Relaxed structures: amorphous Si52La29Zr19 oxynitride with 35% N

A learned potential made each cell by melting and quenching, and DFT then relaxed it at 0 K.

A cell of the glass, with its volume free (La11N21O39Si20Zr7), relaxed in r2SCAN+rVV10:
98
Lattice="10.9678 0 0 0 10.9678 0 0 0 10.9678" pbc="T T T"
O 6.59 3.531 0.015
N 0.78 1.761 0.324
N 3.997 2.601 0.267
La 1.264 10.452 0.285
La 9.157 7.88 0.398
N 4.581 10.672 0.439
Zr 6.691 0.012 0.492
O 2.148 6.457 0.523
N 8.626 5.106 0.612
Si 0.653 5.859 0.649
N 0.845 4.21 0.71
N 4.576 7.647 0.898
Zr 8.381 3.004 1.042
Si 4.581 9.249 1.461
La 6.303 5.736 1.551
Si 0.791 2.817 1.7
Si 3.77 3.212 1.829
O 4.083 4.786 1.789
O 10.854 6.716 1.795
O 6.988 1.473 1.955
N 6.172 9.611 2.117
O 2.302 2.782 2.443
O 7.856 7.408 2.409
N 3.241 9.29 2.503
O 8.844 9.717 2.461
N 10.345 2.829 2.631
N 0.54 10.32 2.683
N 7.374 3.853 2.753
La 3.056 6.677 2.889
O 4.795 2.588 2.997
Si 7.454 8.896 3.002
Si 6.497 2.482 3.191
Si 2.071 10.171 3.366
La 9.334 5.359 3.467
Si 10.052 10.282 3.52
O 5.284 6.679 3.723
O 2.826 0.592 3.76
O 1.579 4.722 4.14
Si 10.138 2.293 4.239
La 4.962 10.616 4.246
N 9.444 0.735 4.324
N 6.575 1.586 4.628
N 7.099 9.125 4.659
O 1.924 9.387 4.809
O 10.729 6.55 4.935
O 9.915 9.378 4.908
La 2.708 2.621 4.98
O 9.388 3.501 5.051
O 7.866 6.353 5.198
O 0.498 2.066 5.267
Si 1.178 5.829 5.254
N 2.53 6.806 5.352
Zr 6.108 7.188 5.44
Zr 8.098 10.728 5.626
O 4.38 8.78 5.746
Si 2.766 8.364 5.821
Si 6.406 1.795 6.292
O 2.813 0.777 6.481
La 0.648 10.867 6.504
O 5.994 0.2 6.585
La 9.346 7.631 6.58
O 5.185 2.819 6.693
O 0.76 5.062 6.698
O 5.586 5.443 6.736
O 7.836 1.892 7.047
O 3.145 4.304 7.039
La 9.908 3.225 7.347
N 2.203 8.937 7.302
O 8.911 10.061 7.312
Si 4.723 4.23 7.396
N 6.996 7.664 7.655
Si 1.825 4.824 7.926
La 4.097 10.456 7.877
O 10.478 1.055 8.245
O 10.876 7.95 8.281
Si 1.484 7.941 8.439
N 8.783 5.184 8.506
Zr 6.883 5.756 8.49
O 2.189 6.354 8.515
N 1.222 3.618 8.838
N 5.072 4.38 9.041
O 4.877 8.415 9.101
Si 6.539 8.348 9.172
Zr 9.081 10.938 9.236
O 2.808 0.542 9.605
O 5.359 1.499 9.587
O 2.119 8.514 9.866
N 7.357 9.627 9.939
O 9.887 3.367 10.07
Si 9.409 4.986 10.081
Si 5.29 3.117 10.164
O 10.681 6.09 10.246
O 6.829 6.971 10.171
Si 0.622 3.143 10.303
Zr 3.615 7.157 10.257
O 10.192 9.806 10.432
Si 4.001 1.027 10.552
O 8.256 1.188 10.681

A cell of the glass, with its volume free (La11N21O39Si19Zr8), relaxed in r2SCAN+rVV10:
98
Lattice="10.9636 0 0 0 10.9636 0 0 0 10.9636" pbc="T T T"
Si 0.597 1.377 0.144
O 7.716 4.31 0.063
N 9.007 6.754 0.119
N 0.854 6.249 0.203
Zr 6.317 2.698 0.34
N 6.534 9.295 0.436
La 3.478 0 0.491
N 9.875 1.345 0.456
Si 7.631 5.863 0.67
O 10.805 8.793 0.696
Si 10.49 7.169 0.814
Si 6.911 10.833 0.892
Zr 5.088 7.977 1.03
O 2.743 4.159 1.159
O 1.683 1.324 1.357
Si 4.319 4.55 1.449
O 5.715 0.76 1.555
Si 8.999 1.307 1.921
N 4.586 6.12 1.984
O 8.19 10.8 2.011
O 7.861 2.455 2.131
Zr 1.204 5.34 2.111
O 5.174 3.355 2.158
O 3.813 9.33 2.286
O 0.033 3.878 2.37
N 7.409 5.87 2.403
O 10.525 6.767 2.445
O 10.057 1.366 3.149
Si 5.896 6.331 3.061
O 6.122 7.962 3.232
La 1.574 2.152 3.544
La 8.607 8.328 3.51
O 3.597 0.69 3.563
O 2.483 4.804 3.592
La 8.851 4.404 3.652
O 1.649 10.012 3.692
Si 3.29 10.056 3.666
La 5.865 1.7 3.942
O 5.291 5.913 4.534
O 10.406 9.028 4.643
Si 9.833 1.437 4.829
O 6.052 10.512 4.908
Si 0.639 10.073 5.005
N 6.893 3.679 5.087
O 3.69 9.272 5.092
N 8.296 0.969 5.227
N 0.275 0.707 5.337
N 10.07 3.068 5.259
Zr 2.598 5.308 5.446
O 8.786 6.494 5.454
O 2.153 7.266 5.564
Si 5.823 4.804 5.699
O 0.526 5.278 5.805
N 1.997 3.146 5.851
O 7.927 9.2 5.904
Si 7.342 10.73 5.887
La 5.767 8.214 5.987
Si 0.357 3.7 6.212
O 4.617 1.754 6.271
Si 2.656 8.644 6.298
N 4.282 4.407 6.401
N 1.326 9.622 6.497
Si 3.494 2.894 6.683
N 6.483 5.939 6.802
La 10.701 7.585 6.761
Si 8.135 6.133 6.959
La 8.061 2.648 7.106
O 6.768 0.383 7.33
O 0.098 3.282 7.746
O 8.806 4.824 7.663
N 3.45 8.141 7.688
La 0.988 0.997 7.817
O 8.56 7.333 8.019
N 3.159 2.28 8.242
Zr 5.13 1.3 8.376
O 0.489 6.074 8.365
N 5.978 8.345 8.54
O 9.488 1.389 8.696
O 6.24 2.937 8.814
La 5.367 5.565 8.881
Si 4.418 8.859 8.884
O 0.471 8.54 9.093
O 4.252 10.482 9.103
N 3.038 5.229 9.193
Zr 1.923 6.877 9.451
La 10.231 4.592 9.587
Zr 7.563 8.211 9.801
O 9.303 10.002 9.92
Si 8.957 0.708 10.046
Zr 2.971 3.421 10.008
Si 10.938 9.58 10.207
N 0.959 10.96 10.165
O 0.973 2.747 10.258
O 3.756 8.277 10.368
N 7.355 0.907 10.548
O 4.463 1.843 10.473
N 6.406 6.734 10.787
O 4.903 4.279 10.875

A cell of the glass, with its volume free (La11N21O39Si20Zr7), relaxed in r2SCAN+rVV10:
98
Lattice="11.0226 0 0 0 11.0226 0 0 0 11.0226" pbc="T T T"
La 7.172 9.416 0.411
O 3.574 0.859 0.489
O 4.273 8.352 0.506
N 9.027 0.565 0.572
O 0.78 9.865 0.865
Si 7.559 1.301 1.106
N 0.933 2.117 1.202
O 7.551 2.923 1.178
O 9.426 8.815 1.306
La 2.944 10.029 1.519
O 3.311 3.579 2
La 9.797 3.818 2.045
O 7.67 6.536 2.205
Si 2.078 2.494 2.342
O 5.567 4.895 2.286
O 10.813 6.007 2.389
La 10.208 10.904 2.529
N 7.431 0.515 2.586
Zr 9.591 7.433 2.687
O 6.135 9.091 2.659
O 2.834 1.216 3.059
Si 4.526 3.837 3.055
Si 6.804 5.6 3.182
Si 6.814 10.317 3.501
O 5.335 2.602 3.573
O 1.319 3.154 3.626
O 9.634 1.901 3.71
O 2.341 7.503 3.663
O 0.001 8.76 3.657
O 7.779 4.52 3.904
N 2.663 9.92 4.016
La 1.491 5.471 4.239
O 8.279 9.703 4.176
O 10.418 4.425 4.399
O 3.89 4.61 4.379
O 5.885 6.225 4.423
Si 1.5 8.73 4.368
Si 2.481 0.479 4.473
O 8.746 7.182 4.577
La 4.693 8.439 4.586
La 7.195 2.139 4.662
N 5.731 10.794 4.681
O 0.977 0.768 5.001
Zr 10.859 2.542 5.171
Si 8.308 8.582 5.399
Si 4.816 5.48 5.521
Zr 9.083 5.409 5.64
O 3.423 0.947 5.764
O 8.935 3.247 6.044
O 6.81 8.424 5.972
Si 4.964 0.226 6.072
N 3.766 6.672 6.061
N 1.307 8.721 6.088
O 1.208 3.871 6.405
N 0.08 6.345 6.426
N 5.41 4.408 6.654
N 9.378 8.726 6.667
Si 10.891 8.05 6.842
O 4.445 9.833 6.866
N 5.741 1.356 6.992
O 10.577 1.555 7.044
N 7.81 5.704 7.077
La 3.576 3.072 7.421
Si 0.621 5.04 7.448
Zr 2.514 7.364 7.444
La 1.003 10.985 7.65
Si 6.633 4.765 7.824
Zr 9.176 2.802 7.997
La 7.463 7.783 8.209
N 10.293 4.562 8.352
N 1.975 5.519 8.377
O 0.431 8.42 8.386
Si 4.523 9.677 8.539
N 7.218 3.337 8.638
O 8.507 0.987 8.923
Zr 6.385 1.405 8.915
N 3.729 8.233 8.904
O 3.661 11.007 8.999
O 6.126 5.746 9.089
O 6.057 9.797 9.064
N 2.003 1.932 9.401
N 4.689 2.519 9.557
O 10.723 10.769 9.596
O 8.842 8.481 9.915
Si 3.493 1.369 10.009
N 10.338 2.508 10.032
Si 10.326 4.341 10.031
Si 9.665 0.901 10.109
Si 1.906 5.688 10.114
O 3.56 5.833 10.536
Si 3.369 7.542 10.472
Zr 10.834 8.787 10.483
Si 1.003 2.606 10.596
N 1.615 7.346 10.599
N 0.925 4.404 10.671
La 5.914 4.269 10.807
O 6.495 0.707 11.008
O 9.225 4.958 10.989

A cell of the glass, with its volume free (La11N21O39Si20Zr7), relaxed in r2SCAN+rVV10:
98
Lattice="10.9958 0 0 0 10.9958 0 0 0 10.9958" pbc="T T T"
La 4.275 7.78 0.172
O 4.438 1.128 0.265
Si 1.084 8.407 0.387
O 10.804 1.564 0.742
Zr 0.578 5.617 0.853
Si 5.216 10.72 0.89
O 7.807 5.782 1.036
La 2.034 0.29 1.114
La 4.966 3.598 1.085
N 1.642 3.856 1.148
Zr 8.787 3.973 1.094
O 1.905 7.173 1.137
Si 7.998 10.175 1.261
N 0.359 9.441 1.486
O 7.022 3.081 1.607
N 8.493 8.53 1.66
N 6.603 10.937 1.801
O 4.014 10.125 1.875
Si 10.342 1.215 2.255
N 10.095 5.279 2.41
O 4.773 7.19 2.425
Si 9.964 9.248 2.402
N 9.244 10.885 2.385
O 9.534 2.574 2.711
Zr 8.554 6.696 2.733
Si 1.997 3.829 2.779
O 0.686 0.851 3.133
N 3.276 2.705 3.069
La 7.42 1.654 3.419
O 2.305 5.351 3.392
O 5.023 4.638 3.532
Si 5.236 6.279 3.659
O 0.847 3.328 3.831
N 9.909 8.284 3.829
O 7.818 4.172 3.983
La 3.808 9.099 4.004
N 6.823 6.681 4.113
Si 4.353 3.278 4.291
Zr 9.919 4.027 4.429
O 5.532 2.206 4.532
Zr 1.926 1.631 4.643
N 1.737 7.819 4.584
Si 2.439 6.321 4.695
O 4.099 6.66 4.844
O 3.232 0.17 4.911
Si 0.193 8.326 4.963
Si 7.402 5.332 5.096
N 9.026 5.765 5.438
La 7.761 8.978 5.417
O 0.246 9.944 5.367
O 9.036 2.276 5.459
O 5.497 9.294 5.637
O 7.371 0.353 5.72
N 3.418 3.219 5.697
O 10.955 3.991 6.132
O 2.112 5.591 6.124
O 6.343 5.087 6.251
La 5.05 0.677 6.374
N 0.823 1.382 6.437
O 10.708 7.58 6.407
Si 8.443 1.268 6.542
Si 0.133 10.862 6.686
Si 9.336 6.659 6.846
Si 2.948 4.323 6.874
O 9.53 0.129 7.087
Si 0.442 2.884 7.17
N 8.079 7.678 7.349
La 5.459 6.983 7.407
O 1.856 3.475 7.796
O 7.708 1.777 7.906
N 3.85 5.185 8.017
O 3.181 8.488 7.965
O 0.659 10.023 7.975
O 10.008 5.791 8.134
La 1.428 7.142 8.232
N 4.109 0.698 8.489
N 10.491 2.909 8.576
O 8.055 4.259 8.862
Zr 2.535 10.368 8.857
Si 9.693 4.379 8.998
Si 7.421 2.766 9.254
Si 4.509 1.81 9.65
Si 3.448 4.778 9.581
O 6.081 7.243 9.566
La 9.944 0.566 9.696
N 5.841 2.785 9.676
O 1.863 5.235 9.827
N 1.498 1.035 9.875
O 3.356 3.105 9.955
La 8.145 7.595 10.079
Zr 1.144 3.005 10.166
O 8.455 2.302 10.443
O 0.048 7.507 10.43
N 2.283 9.268 10.546
N 10.216 4.585 10.599
O 5.427 9.693 10.681
O 8.391 10.155 10.656
O 4.33 5.39 10.778

A cell of the glass, with its volume free (La11N21O39Si20Zr7), relaxed in r2SCAN+rVV10:
98
Lattice="10.92 0 0 0 10.92 0 0 0 10.92" pbc="T T T"
O 4.116 3.928 0.314
O 6.823 4.692 0.317
Zr 5.08 5.7 0.275
Zr 8.383 5.98 0.327
La 6.756 9.3 0.473
N 10.37 7.29 0.691
O 5.133 0.344 0.827
O 7.414 1.573 0.849
Si 10.441 9.015 0.811
O 2.187 2.147 1.119
O 9.058 9.883 1.224
Si 10.239 3.82 1.313
O 0.714 4.664 1.474
La 2.802 10.74 1.481
O 7.507 7.281 1.63
Si 6.29 0.936 1.819
N 10.223 2.223 1.784
N 4.904 7.376 1.835
O 0.546 9.727 1.882
O 9.131 4.86 1.99
O 6.745 10.505 2.624
Zr 9.871 0.399 2.743
Zr 0.043 6.378 2.653
Si 6.334 6.87 2.704
O 5.801 2.068 2.902
N 6.117 5.213 2.86
Si 3.622 7.508 2.989
N 2.006 6.79 3.123
O 3.421 9.101 3.217
La 1.422 2.883 3.447
N 3.163 1.043 3.504
O 9.631 7.571 3.54
O 3.88 3.65 3.673
Si 4.403 2.056 3.81
La 7.881 3.682 3.96
O 10.818 4.83 4.021
O 0.403 0.573 4.086
Si 4.966 4.902 4.051
O 6.923 7.673 4.051
N 8.658 1.036 4.199
N 4.1 6.372 4.389
Si 8.454 7.293 4.612
Si 2.39 6.53 4.836
La 6.886 10.466 4.982
O 8.557 5.775 5.131
La 2.491 10.269 5.17
O 5.027 1.744 5.314
N 5.795 4.313 5.404
O 8.642 8.641 5.602
N 2.285 7.982 5.728
Zr 10.089 1.27 5.753
N 0.594 2.768 5.757
Zr 10.419 4.768 6.004
O 4.772 9.813 6.048
N 8.889 3.149 6.182
N 1.781 5.54 6.177
Si 5.295 3.011 6.387
O 0.084 9.862 6.463
N 10.556 7.06 6.666
Si 9.916 8.587 6.652
La 4.512 5.953 6.939
Si 1.322 7.144 6.853
N 8.419 0.597 7.076
O 3.928 3.545 7.101
O 6.594 6.768 7.312
Si 7.998 2.288 7.372
N 6.339 2.452 7.537
O 6.812 9.406 7.497
O 2.52 0.203 7.638
Si 5.2 9.535 7.56
La 1.818 2.804 7.741
O 9.322 9.131 8.107
Si 8.08 10.236 8.11
O 10.705 4.438 8.2
O 4.409 8.265 8.257
N 1.659 7.746 8.447
Zr 0.795 10.072 8.546
O 0.171 1.009 8.624
O 4.989 10.763 8.615
Si 6.902 6.231 8.767
Si 3.457 0.245 9.039
N 8.515 2.725 8.965
Si 9.304 4.192 9.02
O 5.558 5.241 9.1
N 8.449 5.638 9.116
Si 3.079 8.206 9.286
N 3.494 1.765 9.699
O 7.779 10.602 9.65
La 5.995 2.637 9.873
O 1.893 3.878 9.922
N 2.759 9.801 9.861
La 0.947 5.94 10.066
O 6.72 7.211 10.128
O 3.38 6.939 10.304
O 10.786 9.768 10.296
La 9.528 1.135 10.433
O 9.876 4.198 10.64
Si 2.868 2.895 10.793
